Relaxed structures: Pnnm In4Se3(100) on Pm-3m SrTiO3(100)

1 cell of In4Se3(100) on 4 of SrTiO3(100), with [001] along [010]; the film is strained by +1.1% and −4.5% in the plane and +1.0% along its normal. The learned potential PET-MAD placed the film on the substrate, for up to three pairs of terminations. DFT then relaxed up to 6 Å on each side of the interface, with the rest of the substrate held and the rest of the film rigid, and the same atoms of each slab alone.

The interface (32 In, 60 O, 24 Se, 20 Sr and 20 Ti atoms), relaxed in r2SCAN+rVV10:
156
Lattice="3.902 0 0 0 15.6079 0 0 0 57.6" pbc="T T F"
O 1.989 0.034 7.24
O 0.046 1.979 7.246
O 1.989 3.936 7.24
O 0.046 5.881 7.246
O 1.989 7.838 7.24
O 0.046 9.783 7.246
O 1.989 11.74 7.24
O 0.046 13.685 7.246
Ti 1.89 1.905 7.334
Ti 1.89 5.807 7.334
Ti 1.89 9.709 7.334
Ti 1.89 13.611 7.334
Sr 3.867 3.886 9.074
Sr 3.867 7.788 9.074
Sr 3.867 11.69 9.074
Sr 3.867 15.592 9.074
O 1.97 1.957 9.174
O 1.97 5.859 9.174
O 1.97 9.761 9.174
O 1.97 13.663 9.174
O 1.979 0.001 11.125
Ti 1.908 1.948 11.142
O 0.022 1.952 11.124
O 1.979 3.902 11.125
Ti 1.908 5.85 11.142
O 0.022 5.854 11.124
O 1.979 7.804 11.125
O 0.022 9.755 11.124
Ti 1.908 9.752 11.142
O 1.979 11.706 11.125
O 0.022 13.658 11.124
Ti 1.908 13.654 11.142
Sr 0 0 13.064
O 1.951 1.951 13.064
Sr 0 3.902 13.064
O 1.951 5.853 13.064
Sr 0 7.804 13.064
O 1.951 9.755 13.064
Sr 0 11.706 13.064
O 1.951 13.657 13.064
O 1.951 0 15.015
O 0 1.951 15.015
Ti 1.951 1.951 15.015
O 1.951 3.902 15.015
O 0 5.853 15.015
Ti 1.951 5.853 15.015
O 1.951 7.804 15.015
O 0 9.755 15.015
Ti 1.951 9.755 15.015
O 1.951 11.706 15.015
O 0 13.657 15.015
Ti 1.951 13.657 15.015
Sr 0 0 16.966
O 1.951 1.951 16.966
Sr 0 3.902 16.966
O 1.951 5.853 16.966
Sr 0 7.804 16.966
O 1.951 9.755 16.966
Sr 0 11.706 16.966
O 1.951 13.657 16.966
O 1.951 0 18.917
O 0 1.951 18.917
Ti 1.951 1.951 18.917
O 1.951 3.902 18.917
O 0 5.853 18.917
Ti 1.951 5.853 18.917
O 1.951 7.804 18.917
O 0 9.755 18.917
Ti 1.951 9.755 18.917
O 1.951 11.706 18.917
O 0 13.657 18.917
Ti 1.951 13.657 18.917
Sr 0 3.97 20.828
O 1.951 5.803 20.817
Sr 0 7.812 20.805
O 1.952 9.796 20.81
Sr 3.901 11.671 20.84
O 1.952 1.897 20.927
O 1.952 13.718 20.915
Sr 0 15.552 20.878
O 0.001 5.853 22.736
O 1.952 7.807 22.682
O 0.001 9.759 22.742
Ti 1.951 1.961 22.819
O 1.952 3.879 22.82
Ti 1.95 5.901 22.836
Ti 1.95 9.719 22.816
O 1.953 11.721 22.782
O 0.001 1.947 22.908
Ti 1.949 13.589 22.911
O 0.002 13.671 22.907
O 1.952 0.015 22.994
Sr 0 4 24.525
Sr 0 0.029 24.645
O 1.953 9.73 24.643
O 1.952 5.969 24.672
Sr 3.9 7.8 24.658
Sr 0 11.49 24.687
O 1.954 13.469 24.922
O 1.953 2.062 25.027
In 1.953 2.51 27.142
In 1.956 13.286 27.143
Se 0.005 9.35 27.373
Se 0.003 4.317 27.474
Se 0.006 14.978 27.602
In 1.945 6.768 28.22
In 1.956 10.731 28.508
In 1.962 1.067 29.519
In 1.964 4.797 30.629
Se 0.01 2.544 30.925
In 1.96 14.399 31.047
Se 0.009 7.708 31.082
In 1.96 9.588 31.111
Se 0.009 12.682 31.141
In 0.015 1.663 33.418
Se 1.963 4.96 33.47
Se 1.964 15.439 33.537
In 0.012 6.692 33.625
Se 1.962 10.384 33.676
In 0.014 12.799 34.118
In 0.012 9.021 35.108
In 0.004 3.187 35.751
In 0.009 15 36.752
Se 1.959 1.815 37.179
In 0.01 5.507 37.238
Se 1.96 12.375 37.329
Se 1.962 7.235 37.381
In 0.007 10.543 37.444
In 1.958 2.731 39.657
Se 0.009 15.045 39.727
Se 0.009 4.566 39.783
Se 0.009 9.617 39.921
In 1.96 13.313 39.875
In 1.957 7.201 40.35
In 1.956 10.98 41.349
In 1.966 1.212 41.999
In 1.962 5.002 42.986
Se 0.012 2.58 43.427
In 1.963 14.497 43.485
Se 0.011 7.631 43.569
Se 0.011 12.77 43.636
In 1.964 9.462 43.689
In 0.029 1.669 45.94
Se 1.963 5.018 45.947
Se 1.984 15.41 46.02
In 0.005 6.76 46.084
Se 1.984 10.262 46.133
In 0.042 12.347 46.395
In 0.145 8.772 48.041
In 0.016 2.873 48.473
In 0.653 14.924 49.026
In 0.001 5.599 49.241
In 3.87 11.327 49.202
Se 1.951 7.316 49.823
Se 1.968 1.84 49.869
Se 1.933 12.512 50.389

The strained slab of Pnnm In4Se3(100) alone (32 In and 24 Se atoms), relaxed in r2SCAN+rVV10:
56
Lattice="3.902 0 0 0 15.6079 0 0 0 38.4" pbc="T T F"
Se 0.02 4.734 7.314
Se 0.011 9.632 7.829
Se 3.881 15.126 7.903
In 1.964 3.543 8.495
In 1.928 13.435 8.554
In 2.648 7.138 8.778
In 1.958 10.678 9.228
In 2.175 1.026 9.783
In 2.003 4.583 11.342
Se 0.05 2.486 11.628
In 1.964 14.568 11.685
Se 0.032 7.624 11.752
In 1.977 9.504 11.792
Se 0.019 12.827 11.814
In 0.019 1.675 14.066
Se 1.967 4.972 14.118
Se 1.968 15.451 14.185
In 0.017 6.704 14.273
Se 1.966 10.396 14.324
In 0.019 12.811 14.766
In 0.017 9.033 15.756
In 0.008 3.199 16.399
In 0.013 15.012 17.4
Se 1.964 1.827 17.827
In 0.015 5.519 17.886
Se 1.966 7.247 18.029
Se 1.964 12.387 17.977
In 0.012 10.555 18.092
In 1.962 2.743 20.305
Se 0.014 4.578 20.431
Se 0.014 15.057 20.375
In 1.965 13.325 20.523
Se 0.013 9.63 20.569
In 1.962 7.213 20.998
In 1.961 10.992 21.997
In 1.971 1.224 22.647
In 1.966 5.014 23.634
Se 0.016 2.592 24.075
In 1.967 14.509 24.133
Se 0.016 7.644 24.217
In 1.968 9.474 24.337
Se 0.016 12.782 24.285
In 0.034 1.681 26.587
Se 1.967 5.03 26.595
In 0.01 6.772 26.733
Se 1.988 15.422 26.668
Se 1.988 10.274 26.781
In 0.046 12.359 27.043
In 0.149 8.784 28.689
In 0.02 2.885 29.121
In 0.658 14.936 29.674
In 0.006 5.612 29.889
In 3.875 11.339 29.85
Se 1.973 1.852 30.517
Se 1.955 7.328 30.471
Se 1.938 12.524 31.037

The interface (32 In, 60 O, 24 Se, 20 Sr and 20 Ti atoms), relaxed in r2SCAN+rVV10:
156
Lattice="3.902 0 0 0 15.6079 0 0 0 57.6" pbc="T T F"
O 1.948 1.948 6.794
O 1.948 5.85 6.794
O 1.948 9.752 6.794
O 1.948 13.654 6.794
Sr 0.004 0.002 7.003
Sr 0.004 3.904 7.003
Sr 0.004 7.806 7.003
Sr 0.004 11.708 7.003
O 3.901 1.949 8.74
Ti 1.952 1.952 8.695
O 1.95 3.9 8.739
Ti 1.952 5.854 8.695
O 3.901 5.851 8.74
O 1.95 7.802 8.739
Ti 1.952 9.756 8.695
O 3.901 9.753 8.74
O 1.95 11.704 8.739
Ti 1.952 13.658 8.695
O 3.901 13.655 8.74
O 1.95 15.606 8.739
Sr 0.002 0.001 10.748
O 1.95 1.949 10.706
Sr 0.002 3.903 10.748
O 1.95 5.851 10.706
Sr 0.002 7.805 10.748
O 1.95 9.753 10.706
Sr 0.002 11.707 10.748
O 1.95 13.655 10.706
O 1.951 0 12.641
O 0 1.951 12.641
Ti 1.951 1.951 12.641
O 1.951 3.902 12.641
O 0 5.853 12.641
Ti 1.951 5.853 12.641
O 1.951 7.804 12.641
O 0 9.755 12.641
Ti 1.951 9.755 12.641
O 1.951 11.706 12.641
O 0 13.657 12.641
Ti 1.951 13.657 12.641
Sr 0 0 14.592
O 1.951 1.951 14.592
Sr 0 3.902 14.592
O 1.951 5.853 14.592
Sr 0 7.804 14.592
O 1.951 9.755 14.592
Sr 0 11.706 14.592
O 1.951 13.657 14.592
O 1.951 0 16.543
O 0 1.951 16.543
Ti 1.951 1.951 16.543
O 1.951 3.902 16.543
O 0 5.853 16.543
Ti 1.951 5.853 16.543
O 1.951 7.804 16.543
O 0 9.755 16.543
Ti 1.951 9.755 16.543
O 1.951 11.706 16.543
O 0 13.657 16.543
Ti 1.951 13.657 16.543
Sr 0 0 18.494
O 1.951 1.951 18.494
Sr 0 3.902 18.494
O 1.951 5.853 18.494
Sr 0 7.804 18.494
O 1.951 9.755 18.494
Sr 0 11.706 18.494
O 1.951 13.657 18.494
Ti 1.944 1.962 20.419
O 1.953 3.895 20.428
Ti 1.952 5.841 20.394
O 0.001 5.856 20.449
Ti 1.952 9.761 20.38
O 1.953 11.708 20.408
Ti 1.948 13.665 20.415
O 0.003 1.937 20.469
O 1.953 7.813 20.485
O 0.002 9.755 20.455
O 0.002 13.655 20.486
O 1.954 15.593 20.502
Sr 0.003 11.728 22.332
Sr 3.893 0.067 22.423
O 1.956 1.972 22.434
Sr 3.901 3.898 22.426
O 1.944 5.79 22.39
Sr 0.013 7.773 22.372
O 1.949 9.89 22.403
O 1.953 13.525 22.479
Ti 2.017 5.872 24.212
O 1.935 7.811 24.157
Ti 1.96 9.667 24.19
O 0.017 1.91 24.341
Ti 1.896 2.049 24.306
O 1.94 3.908 24.345
O 3.875 5.877 24.281
O 3.896 9.799 24.309
Ti 1.954 13.756 24.33
O 1.958 15.539 24.296
O 0.002 13.428 24.437
O 1.947 11.581 24.758
In 0.003 11.768 25.976
In 0.037 4.494 27
In 0.016 0.039 27.169
Se 1.983 2.193 27.22
Se 1.963 13.611 27.173
Se 1.966 7.876 27.482
In 0.015 9.64 27.759
In 1.967 1.82 29.922
Se 0.016 0.019 29.98
Se 0.017 5.137 29.966
In 1.968 6.897 30.036
Se 0.019 10.656 30.191
In 1.968 13.154 30.46
In 1.971 9.254 31.547
In 1.963 3.419 32.19
In 1.968 15.233 33.191
Se 0.016 2.047 33.617
In 1.969 5.739 33.676
Se 0.019 7.467 33.82
Se 0.017 12.607 33.768
In 1.966 10.776 33.882
In 0.015 2.963 36.095
Se 1.968 4.798 36.222
Se 1.968 15.277 36.165
In 0.017 13.546 36.314
Se 1.968 9.85 36.359
In 0.014 7.434 36.788
In 0.013 11.213 37.788
In 0.023 1.444 38.437
In 0.019 5.235 39.424
Se 1.971 2.813 39.865
In 0.019 14.73 39.924
Se 1.97 7.864 40.007
In 0.02 9.695 40.127
Se 1.97 13.002 40.075
In 1.974 1.896 42.35
Se 0.02 5.192 42.402
Se 0.021 0.064 42.468
In 1.971 6.925 42.557
Se 0.019 10.617 42.607
In 1.973 13.031 43.049
In 1.971 9.254 44.04
In 1.963 3.419 44.683
Se 0.004 12.684 45.947
In 1.964 15.358 45.851
Se 0.013 2.122 46.14
In 1.954 5.74 46.188
Se 0.006 7.514 46.252
In 1.952 10.855 46.28
In 0.006 12.797 48.611
In 0 2.967 48.795
Se 1.949 4.957 48.766
Se 1.956 10.871 48.925
Se 1.963 14.729 48.899
In 0.009 7.506 49.177
In 0.018 0.584 50.787

The strained slab of Pnnm In4Se3(100) alone (32 In and 24 Se atoms), relaxed in r2SCAN+rVV10:
56
Lattice="3.902 0 0 0 15.6079 0 0 0 38.4" pbc="T T F"
In 0.02 12.195 6.571
In 0.018 5.394 8.079
Se 1.97 1.696 8.351
Se 1.971 13.486 8.441
Se 1.969 7.693 8.514
In 0.018 9.721 8.474
In 0.019 15.432 8.722
In 1.971 1.802 11.022
Se 0.02 5.128 10.985
In 1.97 6.906 11.113
Se 0.023 10.536 11.135
Se 0.02 15.584 11.359
In 1.973 12.86 11.543
In 1.975 9.249 12.632
In 1.967 3.414 13.275
In 1.972 15.228 14.276
Se 0.02 2.042 14.703
In 1.973 5.734 14.761
Se 0.023 7.462 14.905
Se 0.021 12.602 14.853
In 1.97 10.771 14.968
In 0.019 2.958 17.18
Se 1.972 4.793 17.307
Se 1.972 15.272 17.25
Se 1.972 9.845 17.444
In 0.021 13.541 17.399
In 0.018 7.429 17.873
In 0.017 11.208 18.873
In 0.027 1.44 19.522
In 0.023 5.23 20.509
Se 1.975 2.808 20.95
In 0.024 14.725 21.009
Se 1.974 7.859 21.092
In 0.025 9.69 21.212
Se 1.974 12.997 21.16
In 1.978 1.891 23.435
Se 0.024 5.187 23.487
Se 0.025 0.059 23.553
In 1.975 6.92 23.642
Se 0.023 10.612 23.692
In 1.977 13.026 24.134
In 1.975 9.249 25.125
In 1.967 3.414 25.768
In 1.968 15.353 26.936
Se 0.008 12.679 27.032
Se 0.017 2.118 27.226
In 1.958 5.735 27.273
Se 0.01 7.509 27.337
In 1.956 10.85 27.365
In 0.01 12.793 29.697
In 0.004 2.963 29.881
Se 1.953 4.952 29.851
Se 1.961 10.866 30.01
Se 1.967 14.724 29.984
In 0.013 7.501 30.262
In 0.022 0.579 31.873
